Relaxed structures: LaNiCuSi2

Films of LaNiCuSi2 with (100) faces were cut to different thicknesses. Each has the bulk's composition, and bare surfaces. Indices refer to the conventional cell of the ordered crystal (P4/nmm). The in-plane lattice was held at the bulk's, and all atoms relaxed.

LaNiCuSi2 (P4/nmm), relaxed in r2SCAN+rVV10:
{"group": "P4/nmm", "origin": 2, "cell": {"a": 4.102, "c": 9.723}, "sites": [["Cu", "2a", 0.25, 0.75, 0], ["La", "2c", 0.25, 0.25, 0.7469], ["Ni", "2c", 0.25, 0.25, 0.383], ["Si", "2b", 0.25, 0.75, 0.5], ["Si", "2c", 0.25, 0.25, 0.1362]]}

The (100) surface of LaNiCuSi2 (P4/nmm), 4.1 Å film, relaxed in r2SCAN:
10
Lattice="4.114 0 0 0 9.7553 0 0 0 15.0423" pbc="T T F"
La 0 6.785 5.94
Si 2.057 4.481 6.118
Ni 0 4.048 7.039
Si 0 1.755 7.211
Cu 2.057 0.567 7.262
Si 2.057 8 7.831
Cu 0 9.189 7.781
Ni 2.057 5.707 8.004
Si 0 5.274 8.925
La 2.057 2.97 9.103

The (100) surface of LaNiCuSi2 (P4/nmm), 4.1 Å film, relaxed in PBEsol:
10
Lattice="4.0843 0 0 0 9.6468 0 0 0 15.0423" pbc="T T F"
La 0 6.727 5.978
Si 2.042 4.436 6.105
Ni 0 4.014 7.033
Cu 2.042 0.556 7.232
Si 0 1.739 7.18
Cu 0 9.091 7.81
Si 2.042 7.907 7.862
Ni 2.042 5.632 8.01
Si 0 5.211 8.938
La 2.042 2.92 9.065

The (100) surface of LaNiCuSi2 (P4/nmm), 4.1 Å film, relaxed in r2SCAN+rVV10:
10
Lattice="4.102 0 0 0 9.7228 0 0 0 15.0423" pbc="T T F"
La 0 6.782 5.954
Si 2.051 4.471 6.112
Ni 0 4.04 7.037
Cu 2.051 0.556 7.236
Si 0 1.748 7.18
Cu 0 9.167 7.807
Si 2.051 7.974 7.862
Ni 2.051 5.683 8.005
Si 0 5.252 8.93
La 2.051 2.941 9.088

The (100) surface of LaNiCuSi2 (P4/nmm), 6.1 Å film, relaxed in r2SCAN:
15
Lattice="4.114 0 0 0 9.7553 0 0 0 17.0846" pbc="T T F"
La 0 7.264 6.443
Si 0 1.292 6.532
Si 2.057 4.856 6.516
Ni 0 3.726 6.615
Cu 2.057 0.107 6.742
La 2.057 2.507 8.542
Si 0 4.979 8.542
Ni 2.057 6.048 8.542
Si 2.057 8.309 8.542
Cu 0 9.674 8.542
Cu 2.057 0.107 10.342
Ni 0 3.726 10.469
Si 0 1.292 10.553
Si 2.057 4.856 10.568
La 0 7.264 10.641

The (100) surface of LaNiCuSi2 (P4/nmm), 6.1 Å film, relaxed in PBEsol:
15
Lattice="4.0843 0 0 0 9.6468 0 0 0 17.0846" pbc="T T F"
Si 0 1.292 6.549
Si 2.042 4.802 6.518
La 0 7.197 6.459
Ni 0 3.678 6.613
Cu 2.042 0.095 6.743
La 2.042 2.474 8.542
Si 0 4.921 8.542
Ni 2.042 5.971 8.542
Si 2.042 8.212 8.542
Cu 0 9.566 8.542
Cu 2.042 0.095 10.342
Si 0 1.292 10.535
Ni 0 3.678 10.472
Si 2.042 4.802 10.567
La 0 7.197 10.626

The (100) surface of LaNiCuSi2 (P4/nmm), 6.1 Å film, relaxed in r2SCAN+rVV10:
15
Lattice="4.102 0 0 0 9.7228 0 0 0 17.0846" pbc="T T F"
La 0 7.248 6.442
Si 0 1.287 6.528
Si 2.051 4.84 6.516
Ni 0 3.711 6.615
Cu 2.051 0.103 6.744
La 2.051 2.495 8.542
Si 0 4.961 8.542
Ni 2.051 6.027 8.542
Si 2.051 8.282 8.542
Cu 0 9.644 8.542
Cu 2.051 0.103 10.34
Ni 0 3.711 10.47
Si 0 1.287 10.556
Si 2.051 4.84 10.569
La 0 7.248 10.643

The (100) surface of LaNiCuSi2 (P4/nmm), 8.2 Å film, relaxed in r2SCAN:
20
Lattice="4.114 0 0 0 9.7553 0 0 0 19.1269" pbc="T T F"
Si 0 1.252 6.48
Ni 0 3.712 6.529
Si 2.057 4.894 6.509
La 0 7.273 6.459
Cu 2.057 0.091 6.72
La 2.057 2.488 8.493
Si 0 4.9 8.489
Si 2.057 8.358 8.548
Ni 2.057 6.02 8.585
Cu 0 9.717 8.575
Ni 0 3.735 10.542
Cu 2.057 0.038 10.552
Si 0 1.397 10.579
Si 2.057 4.855 10.638
La 0 7.268 10.634
Cu 0 9.664 12.407
Si 0 4.861 12.617
Ni 2.057 6.043 12.598
Si 2.057 8.504 12.647
La 2.057 2.482 12.668

The (100) surface of LaNiCuSi2 (P4/nmm), 8.2 Å film, relaxed in PBEsol:
20
Lattice="4.0843 0 0 0 9.6468 0 0 0 19.1269" pbc="T T F"
Si 0 1.249 6.498
Ni 0 3.662 6.541
Si 2.042 4.842 6.519
La 0 7.202 6.49
Cu 2.042 0.075 6.721
La 2.042 2.455 8.495
Si 0 4.848 8.504
Ni 2.042 5.958 8.588
Si 2.042 8.265 8.57
Cu 0 9.608 8.583
Cu 2.042 0.039 10.544
Ni 0 3.689 10.539
Si 0 1.381 10.556
Si 2.042 4.799 10.623
La 0 7.192 10.632
Cu 0 9.572 12.406
La 2.042 2.445 12.637
Si 0 4.805 12.608
Ni 2.042 5.985 12.586
Si 2.042 8.398 12.629

The (100) surface of LaNiCuSi2 (P4/nmm), 8.2 Å film, relaxed in r2SCAN+rVV10:
20
Lattice="4.102 0 0 0 9.7228 0 0 0 19.1269" pbc="T T F"
Si 0 1.246 6.478
Ni 0 3.696 6.53
Si 2.051 4.878 6.514
La 0 7.26 6.459
Cu 2.051 0.086 6.725
La 2.051 2.477 8.497
Si 0 4.884 8.49
Ni 2.051 6.001 8.586
Si 2.051 8.331 8.554
Cu 0 9.686 8.578
Cu 2.051 0.037 10.549
Ni 0 3.722 10.541
Si 0 1.392 10.572
Si 2.051 4.839 10.637
La 0 7.246 10.63
Cu 0 9.637 12.402
Si 0 4.845 12.613
Ni 2.051 6.027 12.596
Si 2.051 8.477 12.649
La 2.051 2.463 12.668
